Relaxed point defects in Sn3ZnO7 (P-1)

Each is one defect in a periodic cell, named by the atoms that it adds and removes. Nearby atoms may have rearranged, and its site needn't be the most stable one. Unless it was free, the lattice is the bulk crystal's, which may come from another functional.

Zn in place of one O atom (O55Sn24Zn9, charge +4), loosely relaxed in r2SCAN:
88
Lattice="-6.4436 4.1816 -6.3668 7.4305 -2.664 -6.488 -9.4558 -7.0644 -0.085" pbc="T T T"
O -1.181 0.023 -12.303
Sn -7.651 -4.517 -12.081
O -4.617 -2.186 -11.855
Sn -2.852 -1.076 -11.91
O -1.674 -2.608 -11.274
O -5.948 -4.786 -10.815
Zn -0.69 0.766 -10.546
O -8.566 -5.258 -10.435
Sn 0.141 -2.642 -10.273
Sn -5.686 -2.772 -10.235
O 2.811 -0.443 -10.025
O -2.962 -0.497 -9.935
O -0.226 -0.822 -9.379
Sn -7.074 -5.715 -9.173
O -6.016 -1.027 -9.223
O -4.197 -3.186 -8.972
O -10.07 -3.132 -8.983
O 1.611 -3.1 -9.001
Zn 3.206 -2.133 -8.986
Sn -3.363 1.294 -9.031
Zn -8.381 -2.249 -8.89
Zn -2.569 -2.204 -8.828
O -12.732 -3.649 -8.626
O -6.888 -3.627 -8.616
O -1.012 -3.511 -8.637
O -5.304 -5.687 -8.088
O -1.566 1.314 -8.017
O -8.163 -6.155 -7.507
O -2.309 -6.025 -7.509
Sn -4.045 -7.153 -7.446
Sn -0.39 -0.281 -7.43
O -4.523 0.83 -7.426
Sn -11.015 -3.829 -7.322
Sn -5.224 -3.798 -7.326
Sn 0.619 -3.717 -7.333
O 3.797 -1.299 -7.329
Sn -6.308 -0.286 -7.336
O -8.087 -1.217 -7.221
O -2.088 -1.332 -7.07
O -2.91 -8.736 -6.86
O -11.003 -1.904 -6.559
O -5.249 -1.84 -6.591
O 0.798 -1.743 -6.537
O 2.451 -3.785 -6.374
O -9.216 -3.806 -6.315
O -3.433 -3.71 -6.299
O -5.621 3.263 -6.328
O -0.608 -4.067 -5.778
Sn 2.777 -1.897 -5.772
O -12.087 -4.481 -5.717
O -6.266 -4.346 -5.709
Sn -3.477 -1.736 -5.714
Sn -8.017 -5.262 -5.615
Sn -2.268 -5.22 -5.59
Sn -9.139 -1.838 -5.634
O -3.991 -6.424 -5.487
Sn -4.503 1.772 -5.536
O -0.324 0.454 -5.363
O -6.21 0.565 -5.432
O -6.983 -7.026 -4.938
O -1.114 -6.804 -4.852
O -3.335 0.105 -4.819
O -7.447 -2.056 -4.333
O 4.214 -1.972 -4.32
Zn 0.672 -0.958 -4.345
Zn -11.773 -3.242 -4.195
Zn 0.068 -3.812 -4.041
Zn -5.895 -3.384 -4.036
O 1.571 -2.58 -4.017
O -4.15 -2.455 -3.954
O -10.088 -2.435 -3.952
Sn -5.12 -6.89 -3.861
Sn -1.635 0.604 -3.826
O -8.272 -4.782 -3.621
O -2.252 -4.63 -3.612
O -11.269 -4.79 -2.966
O -5.517 -5.078 -2.947
Sn -8.639 -2.95 -2.692
O -0.036 -0.19 -2.717
Sn -2.838 -3.012 -2.576
Zn -7.789 -6.301 -2.396
O -2.529 -0.817 -2.419
O -0.891 -2.844 -1.873
O -6.818 -2.959 -1.653
O -3.936 -3.417 -0.998
Sn -0.97 -0.949 -0.973
Sn -5.683 -4.551 -0.937
O -7.421 -5.511 -0.714

Zn in place of one O atom (O55Sn24Zn9, charge +3, atomic moments summing to 0.7 μB), loosely relaxed in r2SCAN:
88
Lattice="-6.4436 4.1816 -6.3668 7.4305 -2.664 -6.488 -9.4558 -7.0644 -0.085" pbc="T T T"
O -1.136 0.056 -12.236
Sn -7.612 -4.542 -12.104
Sn -2.783 -1.033 -11.97
O -4.647 -2.105 -11.806
O -1.709 -2.592 -11.236
O -5.909 -4.837 -10.812
Zn -0.716 0.915 -10.514
O -8.533 -5.219 -10.421
Sn 0.138 -2.589 -10.274
Sn -5.69 -2.876 -10.19
O -3.228 -0.427 -9.996
O 2.769 -0.448 -9.993
O -0.396 -0.789 -9.387
O -6.123 -1.069 -9.291
Sn -7.06 -5.726 -9.151
O -10.056 -3.124 -8.967
O 1.605 -2.991 -8.97
Sn -3.423 1.448 -9.035
O -4.166 -3.184 -8.945
Zn -2.578 -2.116 -8.861
Zn 3.282 -2.106 -8.932
Zn -8.357 -2.244 -8.849
O -6.862 -3.658 -8.589
O -12.71 -3.573 -8.604
O -1.029 -3.492 -8.62
O -5.246 -5.689 -8.103
O -1.599 1.379 -8.065
O -8.151 -6.173 -7.508
O -2.304 -6.022 -7.474
Sn -4.047 -7.195 -7.417
Sn 0.603 -3.675 -7.36
Sn -6.283 -0.298 -7.387
Sn -0.449 -0.188 -7.421
O -4.538 0.864 -7.445
Sn -11.02 -3.778 -7.304
Sn -5.171 -3.806 -7.278
O -8.043 -1.255 -7.168
O 3.724 -1.27 -7.214
O -2.129 -1.275 -7.11
O -2.903 -8.757 -6.83
O -10.98 -1.839 -6.552
O -5.166 -1.818 -6.614
O 0.66 -1.72 -6.525
O -9.217 -3.787 -6.309
O -5.618 3.239 -6.28
O -3.377 -3.705 -6.248
O 2.341 -3.717 -6.204
O -12.146 -4.411 -5.761
O -6.32 -4.297 -5.723
Sn 2.593 -1.696 -5.653
Sn -8.06 -5.287 -5.567
O -0.496 -4.004 -5.632
Sn -9.132 -1.84 -5.598
Sn -3.414 -1.719 -5.641
O -3.952 -6.411 -5.483
Sn -2.204 -5.21 -5.526
Sn -4.494 1.746 -5.503
O -6.196 0.537 -5.432
O -0.348 0.572 -5.433
O -6.909 -6.887 -4.885
O -1.056 -6.828 -4.894
O -3.317 0.144 -4.77
Zn -0.358 -2.102 -4.714
Zn 1.148 -4.338 -4.397
O -7.46 -2.023 -4.286
O 4.164 -1.921 -4.304
Zn -11.751 -3.392 -4.129
Zn -5.911 -3.367 -4.05
O 1.47 -2.404 -3.994
O -10.112 -2.465 -3.934
O -4.207 -2.42 -3.914
Sn -5.082 -6.808 -3.85
Sn -1.504 0.403 -3.795
O -8.295 -4.763 -3.579
O -2.454 -4.749 -3.558
O -11.322 -4.971 -2.939
O -5.503 -5.014 -2.934
Sn -8.658 -2.945 -2.661
O 0.005 -0.355 -2.692
Sn -2.82 -3.019 -2.613
Zn -7.825 -6.399 -2.481
O -2.569 -0.834 -2.318
O -0.969 -2.889 -1.736
O -6.844 -2.924 -1.597
O -3.968 -3.347 -1.011
Sn -0.947 -0.978 -0.956
Sn -5.701 -4.528 -0.936
O -7.418 -5.54 -0.772

Zn in place of one Sn atom (O56Sn23Zn9, charge -1, atomic moments summing to 0.9 μB), loosely relaxed in r2SCAN:
88
Lattice="-6.4436 4.1816 -6.3668 7.4305 -2.664 -6.488 -9.4558 -7.0644 -0.085" pbc="T T T"
O -1.118 -0.012 -12.183
Sn -7.527 -4.522 -12.022
Sn -2.864 -1.022 -11.961
O -4.563 -2.154 -11.942
O -1.68 -2.594 -11.264
O -5.908 -4.842 -10.774
Zn -0.719 0.844 -10.463
O -8.557 -5.238 -10.396
Zn -5.66 -2.617 -10.352
Sn 0.154 -2.6 -10.262
O -2.969 -0.435 -9.971
O 2.804 -0.439 -9.964
O -6.114 -0.897 -9.304
O -0.255 -0.811 -9.35
Sn -7.022 -5.651 -9.165
Sn -3.403 1.356 -9.053
O -10.001 -3.102 -8.982
O 1.647 -3.057 -9.014
O -4.249 -3.026 -9.046
Zn -8.237 -2.252 -8.973
Zn -2.574 -2.118 -8.877
Zn 3.282 -2.069 -8.865
O -12.662 -3.621 -8.605
O -1.012 -3.503 -8.637
O -6.901 -3.678 -8.501
O -5.137 -5.665 -8.177
O -7.371 1.305 -8.055
O -1.542 1.348 -8.079
Sn -4.028 -7.252 -7.474
O -8.119 -6.171 -7.509
O -2.286 -6.085 -7.539
Sn -5.213 -3.755 -7.359
Sn -0.406 -0.247 -7.372
O -4.508 0.878 -7.416
Sn -10.974 -3.812 -7.33
Sn 0.676 -3.717 -7.344
Sn -6.251 -0.3 -7.336
O -7.988 -1.312 -7.182
O -2.153 -1.244 -7.166
O 3.685 -1.184 -7.158
O -2.878 -8.752 -6.725
O -10.938 -1.873 -6.606
O -5.094 -1.812 -6.624
O 0.731 -1.763 -6.639
O -9.212 -3.797 -6.274
O -3.381 -3.75 -6.348
O 2.472 -3.663 -6.341
O -5.578 3.231 -6.195
O -12.124 -4.387 -5.784
O -6.293 -4.326 -5.753
O -0.498 -4.231 -5.812
Sn -8.045 -5.305 -5.582
Sn -2.217 -5.267 -5.591
Sn -9.138 -1.826 -5.625
Sn -3.298 -1.803 -5.614
Sn 2.518 -1.724 -5.615
O -3.972 -6.414 -5.521
Sn -4.429 1.721 -5.464
O -6.168 0.537 -5.407
O -0.33 0.58 -5.424
O -6.921 -6.897 -4.852
O -1.131 -6.828 -4.819
O -3.289 0.108 -4.787
O -7.47 -2.032 -4.325
O -1.624 -1.972 -4.323
O 4.187 -1.918 -4.324
Zn -11.772 -3.431 -4.089
Zn -5.918 -3.43 -4.058
Zn -0.091 -3.43 -4.074
O 1.538 -2.424 -3.951
Sn -5.058 -6.886 -3.872
O -10.126 -2.457 -3.925
O -4.27 -2.468 -3.948
Sn -1.443 0.128 -3.788
O -8.227 -4.744 -3.596
O -2.301 -4.653 -3.607
O -11.308 -5.128 -2.979
O -5.489 -5.093 -2.948
Sn -8.626 -2.942 -2.693
Sn -2.771 -2.875 -2.685
Zn -7.767 -6.391 -2.465
O 0.052 -0.308 -2.527
O -2.592 -0.778 -2.152
O -6.778 -2.94 -1.717
O -3.878 -3.361 -1.073
Sn -5.637 -4.525 -0.953
O -7.383 -5.522 -0.757
Sn -0.915 -0.972 -0.848

Sn in place of one O atom (O55Sn25Zn8, charge +2), loosely relaxed in r2SCAN:
88
Lattice="-6.4436 4.1816 -6.3668 7.4305 -2.664 -6.488 -9.4558 -7.0644 -0.085" pbc="T T T"
O -1.11 0.03 -12.187
Sn -7.453 -4.607 -12.103
O -4.578 -2.159 -11.856
Sn -2.871 -0.937 -11.906
O -1.686 -2.532 -11.27
O -5.816 -4.819 -10.811
Zn -0.625 0.887 -10.514
O -8.458 -5.195 -10.383
Sn -5.691 -2.64 -10.26
Sn 0.161 -2.568 -10.278
O 2.811 -0.505 -10.014
O -3.03 -0.455 -9.939
O -6.317 -0.847 -9.4
O -0.246 -0.756 -9.374
Sn -6.931 -5.791 -9.215
Sn -3.397 1.337 -9.071
O -4.168 -3.072 -9.041
O 1.628 -3.057 -9.018
O -9.958 -2.973 -8.962
Zn -2.534 -2.109 -8.863
Zn 3.22 -2.046 -8.831
O -6.666 -3.703 -8.661
O -12.649 -3.57 -8.669
O -1.009 -3.492 -8.659
O -5.093 -5.723 -8.231
O -1.543 1.45 -8.082
Zn -8.309 -3.363 -7.988
O -7.366 1.333 -8.022
O -2.282 -6.111 -7.576
O -8.143 -6.006 -7.57
Sn -4.008 -7.326 -7.495
O -4.508 0.848 -7.457
Sn -5.033 -3.844 -7.361
Sn -6.276 -0.312 -7.414
Sn -0.416 -0.178 -7.403
Sn -11.148 -3.752 -7.275
Sn 0.642 -3.665 -7.343
O -8.138 -1.379 -7.333
O -2.147 -1.185 -7.18
O 3.633 -1.124 -7.172
O -2.825 -8.786 -6.732
O -5.125 -1.839 -6.718
O 0.72 -1.689 -6.669
O -10.951 -1.811 -6.641
O -9.236 -3.758 -6.331
O -3.309 -3.734 -6.329
O 2.44 -3.629 -6.336
O -5.523 3.193 -6.217
O -6.341 -4.28 -5.87
O -0.474 -4.205 -5.789
Sn -2.158 -5.347 -5.664
O -12.177 -4.381 -5.736
Sn -3.322 -1.769 -5.664
O -4.029 -6.488 -5.6
Sn -8.043 -5.313 -5.561
Sn -9.21 -1.73 -5.572
Sn 2.492 -1.717 -5.637
O -6.193 0.495 -5.462
Sn -4.442 1.637 -5.509
O -0.326 0.646 -5.447
O -0.932 -6.91 -5.036
O -6.957 -6.895 -4.85
O -3.274 0.112 -4.813
O -7.5 -1.984 -4.393
O -1.678 -1.935 -4.302
O 4.205 -1.943 -4.344
Zn -5.965 -3.383 -4.155
Zn -0.125 -3.253 -4.095
Sn -5.101 -6.971 -3.973
Zn -11.739 -3.482 -4.039
O -10.11 -2.513 -3.954
O -4.364 -2.355 -4.012
O 1.559 -2.379 -3.949
Sn -1.442 0.154 -3.825
O -8.036 -4.684 -3.607
O -11.236 -5.126 -2.996
O -5.131 -5.075 -3.009
Sn -2.799 -5.158 -2.926
Sn -8.617 -2.91 -2.701
Sn -2.942 -2.548 -2.576
O 0.037 -0.328 -2.567
Zn -7.81 -6.419 -2.521
O -2.601 -0.625 -2.102
O -6.783 -2.916 -1.732
Sn -5.677 -4.447 -0.946
O -4.006 -3.237 -0.94
O -7.308 -5.588 -0.846
Sn -0.863 -0.993 -0.844

Sn in place of one O atom (O55Sn25Zn8, charge +4), loosely relaxed in r2SCAN:
88
Lattice="-6.4436 4.1816 -6.3668 7.4305 -2.664 -6.488 -9.4558 -7.0644 -0.085" pbc="T T T"
O -1.125 0.052 -12.262
Sn -7.629 -4.533 -12.108
Sn -2.752 -1.056 -11.975
O -4.634 -2.121 -11.795
O -1.693 -2.601 -11.232
O -5.931 -4.83 -10.813
Zn -0.702 0.887 -10.533
O -8.541 -5.224 -10.429
Sn 0.148 -2.597 -10.276
Sn -5.716 -2.88 -10.177
O -3.203 -0.437 -9.996
O 2.768 -0.448 -9.997
O -0.377 -0.793 -9.391
O -6.119 -1.051 -9.302
Sn -7.072 -5.727 -9.15
O -10.062 -3.125 -8.96
O 1.608 -2.979 -8.958
Sn -3.388 1.419 -9.014
O -4.186 -3.194 -8.939
Zn 3.279 -2.103 -8.939
Zn -8.372 -2.234 -8.85
Zn -2.582 -2.158 -8.849
O -6.883 -3.655 -8.581
O -12.716 -3.598 -8.595
O -1.014 -3.5 -8.609
O -5.283 -5.678 -8.072
O -1.584 1.377 -8.045
O -8.148 -6.204 -7.498
O -2.306 -5.998 -7.464
Sn -4.053 -7.154 -7.402
Sn 0.629 -3.712 -7.373
Sn -6.297 -0.281 -7.402
Sn -0.449 -0.198 -7.437
O -4.54 0.864 -7.448
Sn -11.014 -3.78 -7.291
Sn -5.191 -3.802 -7.268
O 3.742 -1.265 -7.231
O -8.062 -1.222 -7.181
O -2.129 -1.285 -7.105
O -2.9 -8.734 -6.868
O -5.204 -1.815 -6.623
O -10.98 -1.85 -6.531
O 0.65 -1.745 -6.47
O -9.21 -3.802 -6.301
O -5.626 3.253 -6.316
O -3.38 -3.684 -6.237
O 2.37 -3.726 -6.211
O -12.12 -4.436 -5.731
O -6.317 -4.31 -5.703
Sn -3.463 -1.69 -5.663
Sn 2.641 -1.715 -5.671
Sn -8.052 -5.303 -5.565
O -0.436 -4.07 -5.636
Sn -9.112 -1.85 -5.601
O -3.957 -6.411 -5.465
Sn -2.215 -5.21 -5.523
Sn -4.508 1.768 -5.51
O -6.2 0.546 -5.443
O -0.343 0.524 -5.42
O -6.915 -6.921 -4.879
O -1.071 -6.826 -4.889
O -3.316 0.156 -4.786
Sn -0.435 -2.093 -4.57
Zn 1.245 -4.435 -4.428
O -7.446 -2.028 -4.284
O 4.162 -1.949 -4.294
Zn -11.752 -3.299 -4.158
Zn -5.906 -3.373 -4.04
O 1.478 -2.454 -3.997
O -10.093 -2.437 -3.932
O -4.22 -2.388 -3.921
Sn -5.091 -6.814 -3.836
Sn -1.547 0.564 -3.812
O -8.323 -4.787 -3.579
O -2.437 -4.718 -3.563
O -5.501 -5.022 -2.927
O -11.312 -4.849 -2.927
O -0.029 -0.344 -2.772
Sn -8.657 -2.959 -2.662
Sn -2.86 -3.005 -2.612
Zn -7.836 -6.415 -2.473
O -2.572 -0.788 -2.341
O -0.957 -2.854 -1.814
O -6.832 -2.947 -1.613
O -3.975 -3.354 -1.008
Sn -0.963 -0.945 -0.984
Sn -5.704 -4.549 -0.927
O -7.424 -5.549 -0.772

Sn in place of one O atom (O55Sn25Zn8, charge +6), loosely relaxed in r2SCAN:
88
Lattice="-6.4436 4.1816 -6.3668 7.4305 -2.664 -6.488 -9.4558 -7.0644 -0.085" pbc="T T T"
O -1.073 -0.018 -12.352
Sn -7.67 -4.52 -12.216
Sn -2.746 -1.032 -12.007
O -4.647 -2.11 -11.795
O -1.726 -2.574 -11.153
O -5.934 -4.818 -10.925
Zn -0.659 0.849 -10.641
O -8.548 -5.201 -10.524
Sn 0.196 -2.595 -10.278
Sn -5.776 -2.871 -10.239
O -3.164 -0.466 -9.992
O 2.66 -0.399 -10.048
O -0.43 -0.8 -9.352
Sn -7.042 -5.664 -9.26
O -6.15 -1.052 -9.345
Zn -2.55 -2.319 -9.207
O -4.214 -3.151 -9.015
Zn 3.311 -2.115 -8.996
Sn -3.296 1.374 -8.982
O -10.018 -3.241 -8.929
O 1.573 -2.889 -8.877
Zn -8.39 -2.248 -8.785
O -6.877 -3.635 -8.62
O -12.663 -3.672 -8.545
O -1.039 -3.44 -8.54
O -5.191 -5.641 -8.237
O 0.56 -5.575 -8.003
O -1.597 1.223 -7.876
Sn -4.063 -7.15 -7.473
O -7.953 -6.157 -7.545
O -2.346 -5.948 -7.482
Sn -6.295 -0.266 -7.475
Sn -0.183 -0.161 -7.452
O -4.52 0.83 -7.451
Sn -5.119 -3.793 -7.339
Sn 0.603 -3.661 -7.293
O 3.744 -1.262 -7.271
Sn -10.976 -3.835 -7.236
O -8.138 -1.052 -7.214
O -2.926 -8.738 -6.982
O -5.239 -1.805 -6.677
O -11.031 -1.912 -6.476
O -5.68 3.263 -6.497
O -9.108 -3.716 -6.352
O 0.683 -1.698 -6.384
O -3.342 -3.575 -6.253
O 2.374 -3.706 -6.185
O -6.192 -4.318 -5.753
Sn 2.705 -1.69 -5.665
Sn -7.94 -5.225 -5.615
O -12.046 -4.621 -5.629
Sn -9.127 -1.803 -5.601
O -0.201 0.754 -5.585
Sn -4.631 1.822 -5.552
O -3.968 -6.417 -5.5
Sn -2.245 -5.181 -5.529
O -0.471 -3.911 -5.468
O -6.316 0.594 -5.527
Sn -3.736 -1.719 -5.411
O -1.765 -1.276 -5.286
O -1.064 -6.804 -5.013
O -6.892 -6.913 -4.806
O -3.68 0.188 -4.661
Zn 1.313 -4.453 -4.411
O -7.456 -1.976 -4.276
O 4.224 -1.985 -4.288
Sn -1.699 0.726 -4.297
Sn -0.296 -2.118 -4.242
Zn -11.762 -3.284 -4.067
Zn -6.065 -3.539 -3.962
O 1.606 -2.463 -3.953
O -10.081 -2.439 -3.919
Sn -5.015 -6.854 -3.809
O -4.426 -2.522 -3.763
O -2.514 -4.78 -3.563
O -8.125 -4.675 -3.62
O -0.184 -0.351 -3.081
O -11.336 -4.974 -2.989
O -5.436 -5.092 -2.857
Zn -7.849 -6.456 -2.641
Sn -8.645 -2.922 -2.634
Sn -2.974 -3.13 -2.544
O -2.71 -1.02 -2.333
O -0.856 -2.83 -2.222
Sn -1.059 -0.894 -1.153
O -7.496 -5.579 -0.908
Sn -5.763 -4.599 -0.886
O -4.009 -3.466 -0.926

Sn in place of one O atom (O55Sn25Zn8, charge +3, atomic moments summing to 0.8 μB), loosely relaxed in r2SCAN:
88
Lattice="-6.4436 4.1816 -6.3668 7.4305 -2.664 -6.488 -9.4558 -7.0644 -0.085" pbc="T T T"
O -1.103 0.022 -12.199
Sn -7.483 -4.58 -12.076
O -4.575 -2.154 -11.876
Sn -2.851 -0.959 -11.931
O -1.681 -2.55 -11.292
O -5.824 -4.782 -10.814
Zn -0.623 0.874 -10.513
O -8.467 -5.179 -10.355
Sn -5.686 -2.616 -10.25
Sn 0.163 -2.577 -10.288
O -3.01 -0.463 -9.964
O 2.817 -0.498 -10.014
O -6.271 -0.819 -9.4
O -0.24 -0.765 -9.38
Sn -6.915 -5.788 -9.216
Sn -3.398 1.316 -9.08
O -4.167 -3.066 -9.033
O 1.639 -3.072 -9.036
O -9.97 -2.991 -8.979
Zn -2.524 -2.113 -8.88
Zn 3.203 -2.021 -8.817
O -6.662 -3.682 -8.653
O -12.657 -3.574 -8.669
O -1.004 -3.5 -8.665
O -5.082 -5.71 -8.229
O -7.431 1.324 -8.056
O -1.553 1.445 -8.078
Zn -8.351 -3.494 -8.039
O -2.272 -6.104 -7.574
O -8.148 -5.98 -7.58
Sn -3.999 -7.308 -7.487
O -4.53 0.865 -7.466
Sn -5.043 -3.831 -7.355
Sn 0.644 -3.665 -7.352
Sn -6.28 -0.316 -7.42
Sn -0.41 -0.181 -7.411
Sn -11.173 -3.768 -7.26
O -8.151 -1.392 -7.349
O -2.138 -1.197 -7.186
O 3.643 -1.102 -7.164
O -2.837 -8.773 -6.717
O -10.931 -1.808 -6.684
O -5.13 -1.837 -6.698
O 0.738 -1.694 -6.689
O 2.463 -3.658 -6.377
O -9.245 -3.77 -6.339
O -3.309 -3.732 -6.313
O -5.535 3.207 -6.196
O -6.329 -4.296 -5.858
O -0.479 -4.187 -5.777
Sn -2.149 -5.313 -5.688
O -12.188 -4.372 -5.714
Sn -3.32 -1.755 -5.675
O -3.977 -6.449 -5.558
Sn -8.037 -5.32 -5.555
Sn -9.197 -1.759 -5.576
Sn 2.502 -1.741 -5.65
O -6.205 0.499 -5.481
O -0.319 0.636 -5.455
Sn -4.452 1.643 -5.509
O -0.983 -6.862 -4.976
O -6.953 -6.91 -4.864
O -3.276 0.112 -4.813
O -7.488 -1.998 -4.397
O 4.213 -1.95 -4.354
O -1.689 -1.934 -4.285
Zn -5.968 -3.396 -4.145
Zn -0.125 -3.243 -4.071
Sn -5.117 -6.988 -3.98
Zn -11.748 -3.456 -4.023
O -10.107 -2.509 -3.958
O -4.336 -2.41 -4.013
O 1.569 -2.39 -3.966
Sn -1.439 0.195 -3.828
O -8.028 -4.697 -3.6
O -11.218 -5.098 -2.989
O -5.13 -5.088 -2.979
Sn -2.886 -5.186 -2.777
Sn -8.614 -2.918 -2.71
Sn -2.928 -2.471 -2.602
O 0.031 -0.333 -2.57
Zn -7.808 -6.431 -2.502
O -2.596 -0.576 -2.095
O -6.778 -2.917 -1.728
O -3.943 -3.316 -1.01
Sn -5.706 -4.457 -0.936
O -7.34 -5.578 -0.822
Sn -0.854 -0.98 -0.84

Sn in place of one O atom (O55Sn25Zn8, charge +5, atomic moments summing to 0.8 μB), loosely relaxed in r2SCAN:
88
Lattice="-6.4436 4.1816 -6.3668 7.4305 -2.664 -6.488 -9.4558 -7.0644 -0.085" pbc="T T T"
O -1.103 -0.005 -12.254
Sn -7.668 -4.525 -12.158
Sn -2.772 -1.061 -12.004
O -4.661 -2.123 -11.807
O -1.723 -2.605 -11.18
O -5.961 -4.802 -10.863
Zn -0.69 0.853 -10.566
O -8.549 -5.233 -10.471
Sn 0.173 -2.636 -10.278
Sn -5.773 -2.836 -10.208
O -3.23 -0.455 -9.993
O 2.749 -0.441 -10
O -0.464 -0.841 -9.385
O -6.149 -1.033 -9.312
Sn -7.066 -5.704 -9.191
Zn -2.552 -2.321 -9.171
O -4.221 -3.179 -8.991
Sn -3.39 1.401 -9.012
O -10.055 -3.166 -8.928
O 1.606 -2.969 -8.943
Zn -8.386 -2.221 -8.823
O -12.719 -3.632 -8.554
O -6.899 -3.636 -8.602
O -1.019 -3.485 -8.592
O -5.293 -5.651 -8.083
O -1.63 1.299 -7.947
O -8.128 -6.167 -7.549
O -2.313 -5.971 -7.451
Sn -0.376 -0.225 -7.475
Sn -4.064 -7.127 -7.386
Sn 0.628 -3.704 -7.354
Sn -6.298 -0.26 -7.417
O -4.478 0.82 -7.398
Sn -11.003 -3.821 -7.268
Sn -5.178 -3.777 -7.305
O 3.77 -1.276 -7.278
O -8.071 -1.203 -7.158
O -2.914 -8.742 -6.935
O -5.204 -1.794 -6.659
O -11.028 -1.916 -6.478
O 0.779 -1.719 -6.508
O -1.761 -1.38 -6.428
O -5.634 3.248 -6.394
O -9.208 -3.829 -6.265
O -3.399 -3.653 -6.254
O 2.371 -3.74 -6.198
O -6.274 -4.278 -5.716
Sn 2.725 -1.737 -5.688
Sn -7.958 -5.304 -5.615
O -11.985 -4.562 -5.583
O -0.461 -3.956 -5.598
Sn -9.114 -1.863 -5.597
Sn -3.547 -1.68 -5.593
O -3.95 -6.41 -5.452
Sn -2.225 -5.16 -5.516
O -0.187 0.474 -5.463
Sn -4.547 1.784 -5.496
O -6.2 0.528 -5.437
O -6.866 -6.93 -4.882
O -1.09 -6.808 -4.943
Sn -0.379 -1.842 -4.666
O -3.357 0.164 -4.655
Zn 1.196 -4.356 -4.41
O -7.443 -2.051 -4.272
O 4.201 -1.967 -4.267
Zn -11.769 -3.128 -4.086
Sn -1.539 0.992 -4.131
Zn -5.908 -3.402 -4.014
O 1.498 -2.388 -4.003
O -10.063 -2.388 -3.897
O -4.24 -2.435 -3.891
Sn -5.063 -6.823 -3.813
O -8.403 -4.822 -3.628
O -2.49 -4.747 -3.545
O -0.251 -0.287 -2.97
O -5.547 -5.054 -2.913
O -11.301 -4.711 -2.904
Sn -8.647 -2.995 -2.642
Sn -2.861 -3.038 -2.564
Zn -7.896 -6.461 -2.54
Zn -4.083 0.456 -2.499
O -2.726 -1.001 -2.176
O -0.898 -2.86 -1.841
O -6.84 -2.949 -1.592
Sn -1.038 -0.941 -1.05
O -3.976 -3.471 -0.975
Sn -5.731 -4.589 -0.908
O -7.478 -5.56 -0.842

Sn in place of one Zn atom (O56Sn25Zn7, charge +2), loosely relaxed in r2SCAN:
88
Lattice="-6.4436 4.1816 -6.3668 7.4305 -2.664 -6.488 -9.4558 -7.0644 -0.085" pbc="T T T"
O -1.078 -0.058 -12.207
Sn -7.563 -4.554 -12.082
O -4.582 -2.186 -11.887
Sn -2.838 -1.021 -11.925
O -1.698 -2.608 -11.237
O -5.88 -4.774 -10.808
Zn -0.691 0.836 -10.486
O -8.532 -5.22 -10.415
Sn -5.645 -2.736 -10.261
Sn 0.154 -2.61 -10.259
O -2.992 -0.457 -9.959
O 2.832 -0.394 -10.001
O -0.252 -0.812 -9.354
O -5.99 -0.869 -9.32
Sn -7.039 -5.674 -9.159
O -10.025 -3.121 -9.005
O -4.168 -3.114 -8.985
O 1.668 -3.048 -9.021
Sn -3.372 1.331 -9.038
Zn -8.372 -2.209 -8.856
Zn -2.533 -2.136 -8.865
Zn 3.276 -2.029 -8.903
O -12.673 -3.635 -8.612
O -6.819 -3.562 -8.63
O -0.984 -3.525 -8.606
O -5.182 -5.675 -8.182
O -1.531 1.35 -8.079
Sn -4.048 -7.253 -7.469
O -8.12 -6.16 -7.515
O -2.299 -6.09 -7.53
Sn 0.706 -3.717 -7.364
Sn -0.404 -0.249 -7.376
O -4.519 0.862 -7.426
Sn -10.978 -3.819 -7.324
Sn -5.15 -3.796 -7.33
Sn -6.238 -0.324 -7.283
O -8.006 -1.262 -7.174
O -2.152 -1.237 -7.161
O 3.679 -1.196 -7.179
O -2.901 -8.763 -6.744
O -10.938 -1.871 -6.608
O -5.108 -1.843 -6.619
O 0.711 -1.783 -6.6
O -9.178 -3.781 -6.329
O -3.352 -3.738 -6.303
O 2.457 -3.691 -6.294
O -5.585 3.221 -6.235
O -12.13 -4.378 -5.778
O -6.302 -4.337 -5.788
O -0.46 -4.239 -5.756
Sn -8.056 -5.304 -5.58
Sn -2.248 -5.285 -5.62
Sn -9.143 -1.837 -5.601
Sn -3.319 -1.767 -5.635
Sn 2.528 -1.728 -5.64
O -3.972 -6.424 -5.507
Sn -4.429 1.725 -5.488
O -6.173 0.547 -5.409
O -0.334 0.597 -5.438
O -6.941 -6.919 -4.853
O -1.087 -6.819 -4.85
O -3.297 0.114 -4.768
O -7.461 -2.033 -4.32
O 4.154 -1.958 -4.33
O -1.621 -1.943 -4.335
Zn -11.752 -3.469 -4.079
Zn -5.945 -3.443 -4.085
O -4.3 -2.454 -3.977
Sn -5.095 -6.898 -3.874
Sn -0.241 -3.404 -3.932
O -10.109 -2.511 -3.933
O 1.499 -2.454 -3.938
Sn -1.449 0.188 -3.808
O -8.193 -4.751 -3.59
O -2.161 -4.533 -3.63
O -11.313 -5.126 -2.961
O -5.424 -5.07 -2.967
Sn -8.619 -2.951 -2.682
Sn -2.915 -2.814 -2.63
O 0.033 -0.345 -2.571
Zn -7.792 -6.422 -2.48
O -2.609 -0.791 -2.152
O -0.882 -2.907 -1.85
O -6.782 -2.955 -1.66
Sn -5.655 -4.561 -0.975
O -3.917 -3.375 -1.012
Sn -0.922 -0.975 -0.882
O -7.399 -5.539 -0.776
